Relaxed structures: F-43m InSb(111)A on Fm-3m Li2O(111)

4 cells of InSb(111)A on 9 of Li2O(111), with [01-1] along [10-1]; the film is strained by +4.9% and +4.9% in the plane and −2.7% along its normal. The learned potential PET-MAD placed the film on the substrate, for up to three pairs of terminations. DFT then relaxed up to 6 Å on each side of the interface, with the rest of the substrate held and the rest of the film rigid, and the same atoms of each slab alone.

The interface (24 In, 126 Li, 63 O and 24 Sb atoms), relaxed in r2SCAN+rVV10:
237
Lattice="9.6832 0 0 -4.8416 8.3859 0 0 0 53.76" pbc="T T F"
Li 0.002 1.861 6.543
Li 3.23 1.861 6.543
Li 6.457 1.861 6.543
Li -1.612 4.657 6.543
Li 1.616 4.657 6.543
Li 4.844 4.657 6.543
Li -3.226 7.452 6.543
Li 0.002 7.452 6.543
Li 3.23 7.452 6.543
O -1.611 2.794 7.17
O 1.616 2.794 7.17
O 4.844 2.794 7.17
O -3.225 5.589 7.17
O 0.002 5.589 7.17
O 3.23 5.589 7.17
O -4.839 8.385 7.17
O -1.611 8.385 7.17
O 1.616 8.385 7.17
Li 1.618 0.932 7.829
Li 4.846 0.932 7.829
Li 8.074 0.932 7.829
Li 0.004 3.727 7.829
Li 3.232 3.727 7.829
Li 6.46 3.727 7.829
Li -1.61 6.522 7.829
Li 1.618 6.522 7.829
Li 4.846 6.522 7.829
Li 1.614 2.793 9.14
Li 4.842 2.793 9.14
Li 8.07 2.793 9.14
Li 0 5.588 9.14
Li 3.228 5.588 9.14
Li 6.456 5.588 9.14
Li -1.613 8.383 9.14
Li 1.614 8.383 9.14
Li 4.842 8.383 9.14
O 1.619 0.931 9.798
O 4.846 0.931 9.798
O 8.074 0.931 9.798
O 0.005 3.727 9.798
O 3.232 3.727 9.798
O 6.46 3.727 9.798
O -1.609 6.522 9.798
O 1.619 6.522 9.798
O 4.846 6.522 9.798
Li 0.001 1.862 10.444
Li 3.229 1.862 10.444
Li 6.456 1.862 10.444
Li -1.613 4.657 10.444
Li 1.615 4.657 10.444
Li 4.843 4.657 10.444
Li -3.227 7.452 10.444
Li 0.001 7.452 10.444
Li 3.229 7.452 10.444
Li 1.614 0.932 11.749
Li 4.842 0.932 11.749
Li 8.069 0.932 11.749
Li 0 3.727 11.749
Li 3.228 3.727 11.749
Li 6.455 3.727 11.749
Li -1.614 6.522 11.749
Li 1.614 6.522 11.749
Li 4.842 6.522 11.749
O 0 1.863 12.408
O 3.228 1.863 12.408
O 6.455 1.863 12.408
O -1.614 4.659 12.408
O 1.614 4.659 12.408
O 4.842 4.659 12.408
O -3.228 7.454 12.408
O 0 7.454 12.408
O 3.228 7.454 12.408
Li 0 0 13.067
Li 3.228 0 13.067
Li 6.455 0 13.067
Li -1.614 2.795 13.067
Li 1.614 2.795 13.067
Li 4.842 2.795 13.067
Li -3.228 5.591 13.067
Li 0 5.591 13.067
Li 3.228 5.591 13.067
Li 0 1.863 14.385
Li 3.228 1.863 14.385
Li 6.455 1.863 14.385
Li -1.614 4.659 14.385
Li 1.614 4.659 14.385
Li 4.842 4.659 14.385
Li -3.228 7.454 14.385
Li 0 7.454 14.385
Li 3.228 7.454 14.385
O 0 0 15.044
O 3.228 0 15.044
O 6.455 0 15.044
O -1.614 2.795 15.044
O 1.614 2.795 15.044
O 4.842 2.795 15.044
O -3.228 5.591 15.044
O 0 5.591 15.044
O 3.228 5.591 15.044
Li 1.614 0.932 15.703
Li 4.842 0.932 15.703
Li 8.069 0.932 15.703
Li 0 3.727 15.703
Li 3.228 3.727 15.703
Li 6.455 3.727 15.703
Li -1.614 6.522 15.703
Li 1.614 6.522 15.703
Li 4.842 6.522 15.703
Li 0 0 17.02
Li 3.228 0 17.02
Li 6.455 0 17.02
Li -1.614 2.795 17.02
Li 1.614 2.795 17.02
Li 4.842 2.795 17.02
Li -3.228 5.591 17.02
Li 0 5.591 17.02
Li 3.228 5.591 17.02
O 1.614 0.932 17.679
O 4.842 0.932 17.679
O 8.069 0.932 17.679
O 0 3.727 17.679
O 3.228 3.727 17.679
O 6.455 3.727 17.679
O -1.614 6.522 17.679
O 1.614 6.522 17.679
O 4.842 6.522 17.679
Li 0 1.863 18.338
Li 3.228 1.863 18.338
Li 6.455 1.863 18.338
Li -1.614 4.659 18.338
Li 1.614 4.659 18.338
Li 4.842 4.659 18.338
Li -3.228 7.454 18.338
Li 0 7.454 18.338
Li 3.228 7.454 18.338
Li 1.619 0.918 19.648
Li 0 3.736 19.642
Li 3.244 3.718 19.641
Li 1.606 6.516 19.642
Li 4.856 6.524 19.648
Li 4.829 0.94 19.666
Li 8.077 0.929 19.662
Li 6.443 3.733 19.667
Li -1.62 6.526 19.652
O -0.023 1.875 20.321
O 3.234 1.861 20.289
O -1.616 4.635 20.326
O 1.613 4.659 20.255
O 4.847 4.654 20.289
O -3.228 7.454 20.28
O 0.02 7.468 20.325
O 3.206 7.468 20.32
O 6.478 1.851 20.413
Li -1.613 2.801 20.941
Li 1.611 2.784 20.916
Li 3.236 5.599 20.916
Li 1.61 8.382 20.933
Li 9.678 0.002 20.965
Li 4.853 2.789 21.018
Li -3.215 5.593 20.968
Li -0.022 5.604 20.959
Li -1.609 8.373 20.969
Li 1.631 4.649 22.143
Li 0.077 1.842 22.326
Li 3.17 1.849 22.252
Li 4.825 4.716 22.253
Li 3.283 7.399 22.327
Li -3.242 7.462 22.267
Li -1.613 4.701 22.378
Li -0.034 7.433 22.379
Li 6.442 1.868 22.543
O 1.624 2.804 22.847
O 3.225 5.578 22.847
O -0.001 0 22.887
O 3.208 0 22.89
O -3.237 5.607 22.889
O 0.014 5.583 22.871
O 4.811 2.813 22.982
O -1.582 2.843 23.38
O 1.588 8.334 23.383
Li 3.161 3.765 23.497
Li 0.209 3.825 23.583
Li 1.634 6.291 23.585
Li 8.226 0.842 23.743
Li 1.633 0.895 23.722
Li 4.635 0.997 23.701
Li 6.298 3.872 23.699
Li 4.883 6.524 23.721
Li -1.681 6.562 23.704
In -1.366 3.102 25.692
In 1.473 8.019 25.692
Sb 1.325 4.824 26.184
Sb 3.618 0.494 26.337
In 3.932 3.318 26.271
Sb 6.219 5.003 26.336
Sb 8.984 0.403 26.379
In 1.376 4.796 29.068
In 3.824 0.592 29.178
In 8.65 0.597 29.179
In 6.24 4.778 29.177
Sb 1.391 2.01 29.992
Sb 6.236 1.991 30.011
Sb -1.024 6.181 29.997
Sb 3.796 6.176 29.991
In 1.378 1.999 32.835
In 6.22 1.999 32.835
In -1.043 6.192 32.835
In 3.799 6.192 32.835
Sb -1.044 3.397 33.672
Sb 3.797 3.397 33.672
Sb -3.465 7.59 33.672
Sb 1.376 7.59 33.672
In -1.043 3.397 36.501
In 3.799 3.397 36.501
In -3.464 7.59 36.501
In 1.378 7.59 36.501
Sb 3.797 0.602 37.338
Sb 8.639 0.602 37.338
Sb 1.376 4.794 37.338
Sb 6.218 4.794 37.338
In 3.799 0.602 40.167
In 8.64 0.602 40.167
In 1.378 4.795 40.167
In 6.22 4.795 40.167
Sb 1.376 1.999 41.004
Sb 6.218 1.999 41.004
Sb -1.044 6.192 41.004
Sb 3.797 6.192 41.004
In 6.229 1.997 43.864
In 1.392 2.116 43.853
In -0.928 6.128 43.855
In 3.706 6.126 43.854
Sb -3.453 7.586 44.374
Sb -1.044 3.384 44.758
Sb 3.823 3.384 44.765
Sb 1.389 7.602 44.758
In -3.455 7.594 47.285

The strained slab of F-43m InSb(111)A alone (24 In and 24 Sb atoms), relaxed in r2SCAN+rVV10:
48
Lattice="9.6832 0 0 -4.8416 8.3859 0 0 0 34.56" pbc="T T F"
Sb 8.93 0.431 6.75
Sb 3.618 0.459 6.752
In -1.189 3.253 6.757
In 4.028 3.265 6.753
Sb 1.411 4.771 6.803
Sb 6.252 5.025 6.752
In 1.429 7.78 6.759
In 3.837 0.576 9.617
In 8.688 0.574 9.614
In 6.261 4.776 9.618
In 1.419 4.771 9.68
Sb 1.417 1.973 10.5
Sb 6.259 1.977 10.494
Sb -1.009 6.173 10.5
Sb 3.841 6.172 10.5
In 1.406 1.982 13.331
In 6.248 1.982 13.331
In -1.015 6.175 13.331
In 3.827 6.175 13.331
Sb -1.016 3.379 14.168
Sb 3.825 3.379 14.168
Sb -3.437 7.572 14.168
Sb 1.404 7.572 14.168
In -1.015 3.379 16.997
In 3.827 3.379 16.997
In -3.436 7.572 16.997
In 1.406 7.572 16.997
Sb 3.825 0.584 17.834
Sb 8.667 0.584 17.834
Sb 1.404 4.777 17.834
Sb 6.246 4.777 17.834
In 3.827 0.584 20.663
In 8.668 0.584 20.663
In 1.406 4.777 20.663
In 6.248 4.777 20.663
Sb 1.404 1.982 21.5
Sb 6.246 1.982 21.5
Sb -1.016 6.175 21.5
Sb 3.825 6.175 21.5
In 1.42 2.099 24.349
In 3.734 6.108 24.35
In 6.257 1.979 24.36
In -0.9 6.111 24.351
Sb -3.425 7.568 24.87
Sb -1.015 3.366 25.254
Sb 3.851 3.367 25.261
Sb 1.417 7.584 25.254
In -3.427 7.577 27.781

The interface (24 In, 126 Li, 63 O and 24 Sb atoms), relaxed in r2SCAN+rVV10:
237
Lattice="9.6832 0 0 -4.8416 8.3859 0 0 0 53.76" pbc="T T F"
Li 0.002 1.861 6.97
Li 3.23 1.861 6.97
Li 6.457 1.861 6.97
Li -1.612 4.657 6.97
Li 1.616 4.657 6.97
Li 4.844 4.657 6.97
Li -3.226 7.452 6.97
Li 0.002 7.452 6.97
Li 3.23 7.452 6.97
O -1.611 2.794 7.597
O 1.616 2.794 7.597
O 4.844 2.794 7.597
O -3.225 5.589 7.597
O 0.002 5.589 7.597
O 3.23 5.589 7.597
O -4.839 8.385 7.597
O -1.611 8.385 7.597
O 1.616 8.385 7.597
Li 1.618 0.932 8.256
Li 4.846 0.932 8.256
Li 8.074 0.932 8.256
Li 0.004 3.727 8.256
Li 3.232 3.727 8.256
Li 6.46 3.727 8.256
Li -1.61 6.522 8.256
Li 1.618 6.522 8.256
Li 4.846 6.522 8.256
Li 1.614 2.793 9.568
Li 4.842 2.793 9.568
Li 8.07 2.793 9.568
Li 0 5.588 9.568
Li 3.228 5.588 9.568
Li 6.456 5.588 9.568
Li -1.613 8.383 9.568
Li 1.614 8.383 9.568
Li 4.842 8.383 9.568
O 1.619 0.931 10.225
O 4.846 0.931 10.225
O 8.074 0.931 10.225
O 0.005 3.727 10.225
O 3.232 3.727 10.225
O 6.46 3.727 10.225
O -1.609 6.522 10.225
O 1.619 6.522 10.225
O 4.846 6.522 10.225
Li 0.001 1.862 10.871
Li 3.229 1.862 10.871
Li 6.456 1.862 10.871
Li -1.613 4.657 10.871
Li 1.615 4.657 10.871
Li 4.843 4.657 10.871
Li -3.227 7.452 10.871
Li 0.001 7.452 10.871
Li 3.229 7.452 10.871
Li 1.614 0.932 12.177
Li 4.842 0.932 12.177
Li 8.069 0.932 12.177
Li 0 3.727 12.177
Li 3.228 3.727 12.177
Li 6.455 3.727 12.177
Li -1.614 6.522 12.177
Li 1.614 6.522 12.177
Li 4.842 6.522 12.177
O 0 1.863 12.836
O 3.228 1.863 12.836
O 6.455 1.863 12.836
O -1.614 4.659 12.836
O 1.614 4.659 12.836
O 4.842 4.659 12.836
O -3.228 7.454 12.836
O 0 7.454 12.836
O 3.228 7.454 12.836
Li 0 0 13.495
Li 3.228 0 13.495
Li 6.455 0 13.495
Li -1.614 2.795 13.495
Li 1.614 2.795 13.495
Li 4.842 2.795 13.495
Li -3.228 5.591 13.495
Li 0 5.591 13.495
Li 3.228 5.591 13.495
Li 0 1.863 14.812
Li 3.228 1.863 14.812
Li 6.455 1.863 14.812
Li -1.614 4.659 14.812
Li 1.614 4.659 14.812
Li 4.842 4.659 14.812
Li -3.228 7.454 14.812
Li 0 7.454 14.812
Li 3.228 7.454 14.812
O 0 0 15.471
O 3.228 0 15.471
O 6.455 0 15.471
O -1.614 2.795 15.471
O 1.614 2.795 15.471
O 4.842 2.795 15.471
O -3.228 5.591 15.471
O 0 5.591 15.471
O 3.228 5.591 15.471
Li 1.614 0.932 16.13
Li 4.842 0.932 16.13
Li 8.069 0.932 16.13
Li 0 3.727 16.13
Li 3.228 3.727 16.13
Li 6.455 3.727 16.13
Li -1.614 6.522 16.13
Li 1.614 6.522 16.13
Li 4.842 6.522 16.13
Li 0 0 17.448
Li 3.228 0 17.448
Li 6.455 0 17.448
Li -1.614 2.795 17.448
Li 1.614 2.795 17.448
Li 4.842 2.795 17.448
Li -3.228 5.591 17.448
Li 0 5.591 17.448
Li 3.228 5.591 17.448
O 1.614 0.932 18.107
O 4.842 0.932 18.107
O 8.069 0.932 18.107
O 0 3.727 18.107
O 3.228 3.727 18.107
O 6.455 3.727 18.107
O -1.614 6.522 18.107
O 1.614 6.522 18.107
O 4.842 6.522 18.107
Li 0 1.863 18.765
Li 3.228 1.863 18.765
Li 6.455 1.863 18.765
Li -1.614 4.659 18.765
Li 1.614 4.659 18.765
Li 4.842 4.659 18.765
Li -3.228 7.454 18.765
Li 0 7.454 18.765
Li 3.228 7.454 18.765
Li 1.606 0.938 20.067
Li 4.851 0.938 20.067
Li 8.07 0.936 20.079
Li 0 3.728 20.081
Li 3.228 3.721 20.085
Li 6.457 3.728 20.081
Li -1.613 6.501 20.07
Li 1.607 6.525 20.081
Li 4.849 6.526 20.081
O 0.002 1.866 20.719
O 3.228 1.854 20.713
O 6.454 1.866 20.719
O -1.613 4.661 20.727
O -3.224 7.451 20.719
O -0.003 7.451 20.719
O 1.632 4.666 20.768
O 4.825 4.666 20.768
O 3.228 7.444 20.752
Li -1.613 8.366 21.331
Li 0.003 0.004 21.39
Li 6.454 0.004 21.389
Li -1.613 2.802 21.384
Li 1.61 2.798 21.398
Li 4.846 2.798 21.398
Li 0.01 5.58 21.409
Li 3.229 5.603 21.372
Li 6.446 5.58 21.409
Li 3.229 1.774 22.628
Li -0.006 1.867 22.702
Li 6.463 1.867 22.701
Li -1.613 4.658 22.716
Li -3.184 7.473 22.664
Li -0.041 7.473 22.664
Li 1.613 4.636 22.802
Li 4.846 4.635 22.801
Li 3.228 7.515 22.757
O 0.018 0.017 23.338
O 6.439 0.016 23.337
O -1.612 2.81 23.323
O 1.615 2.753 23.353
O 4.842 2.753 23.351
O -3.221 5.599 23.373
O -0.005 5.599 23.374
O -1.613 8.378 23.355
O 3.229 5.677 23.536
Li 1.591 0.916 24.03
Li 4.867 0.917 24.03
Li -1.613 6.517 24.049
Li 8.069 0.964 24.054
Li 3.23 3.272 24.13
Li -0.025 3.705 24.072
Li 6.482 3.704 24.074
Li 1.427 6.672 24.069
Li 5.031 6.672 24.068
Sb 3.23 5.348 25.671
In 8.048 1.978 26.753
In 5.473 6.079 27.539
In 0.995 6.059 27.557
Sb -1.605 4.711 28.066
Sb 0.636 0.517 28.237
Sb 5.818 0.49 28.247
In 3.231 1.647 28.205
Sb 3.244 4.469 28.693
In -1.613 4.762 30.985
In 0.834 0.517 31.112
In 5.631 0.522 31.114
In 3.234 4.732 31.461
Sb 0.816 3.326 31.999
Sb 5.658 3.326 31.999
Sb -1.605 7.519 31.999
Sb 3.237 7.519 31.999
In 0.817 3.325 34.828
In 5.658 3.325 34.828
In -1.604 7.518 34.828
In 3.238 7.518 34.828
Sb 3.237 1.928 35.665
Sb 8.078 1.928 35.665
Sb 0.816 6.121 35.665
Sb 5.657 6.121 35.665
In 3.238 1.927 38.494
In 8.079 1.927 38.494
In 0.817 6.12 38.494
In 5.658 6.12 38.494
Sb 0.816 0.531 39.331
Sb 5.657 0.531 39.331
Sb -1.605 4.724 39.331
Sb 3.237 4.724 39.331
In 0.817 0.529 42.16
In 5.658 0.529 42.16
In -1.604 4.722 42.16
In 3.238 4.722 42.16
Sb 0.816 3.323 42.931
Sb 5.66 3.346 42.999
Sb -1.623 7.504 42.998
Sb 3.255 7.506 42.994
In 5.664 2.632 45.732
In -0.996 7.856 45.73
In 2.652 7.853 45.736
In 0.823 3.316 45.755
Sb 3.195 1.946 46.936
Sb 8.133 1.95 46.936
Sb 0.821 6.056 46.935

The strained slab of F-43m InSb(111)A alone (24 In and 24 Sb atoms), relaxed in r2SCAN+rVV10:
48
Lattice="9.6832 0 0 -4.8416 8.3859 0 0 0 34.56" pbc="T T F"
Sb 3.241 4.698 7.042
In 5.362 6.061 8.546
In 1.122 6.056 8.569
In 8.08 1.915 8.893
In 3.24 2.386 8.857
Sb 0.915 0.556 9.034
Sb 5.568 0.563 9.044
Sb -1.599 4.796 9.064
Sb 3.253 6.055 10.485
In 3.239 3.457 11.425
In 0.758 0.539 11.992
In 5.713 0.54 11.988
In -1.61 4.711 11.952
Sb 0.814 3.297 12.842
Sb 5.656 3.297 12.842
Sb -1.607 7.49 12.842
Sb 3.235 7.49 12.842
In 0.815 3.296 15.671
In 5.657 3.296 15.671
In -1.606 7.489 15.671
In 3.236 7.489 15.671
Sb 3.235 1.899 16.508
Sb 8.076 1.899 16.508
Sb 0.814 6.092 16.508
Sb 5.656 6.092 16.508
In 3.236 1.898 19.337
In 8.077 1.898 19.337
In 0.815 6.091 19.337
In 5.657 6.091 19.337
Sb 0.814 0.502 20.174
Sb 5.656 0.502 20.174
Sb -1.607 4.695 20.174
Sb 3.235 4.695 20.174
In 0.815 0.501 23.003
In 5.657 0.501 23.003
In -1.606 4.694 23.003
In 3.236 4.694 23.003
Sb 0.814 3.294 23.774
Sb 5.659 3.317 23.841
Sb -1.625 7.475 23.841
Sb 3.254 7.477 23.837
In 5.663 2.603 26.575
In 0.821 3.287 26.597
In -0.998 7.828 26.573
In 2.65 7.824 26.578
Sb 3.194 1.918 27.779
Sb 8.131 1.921 27.779
Sb 0.819 6.027 27.778
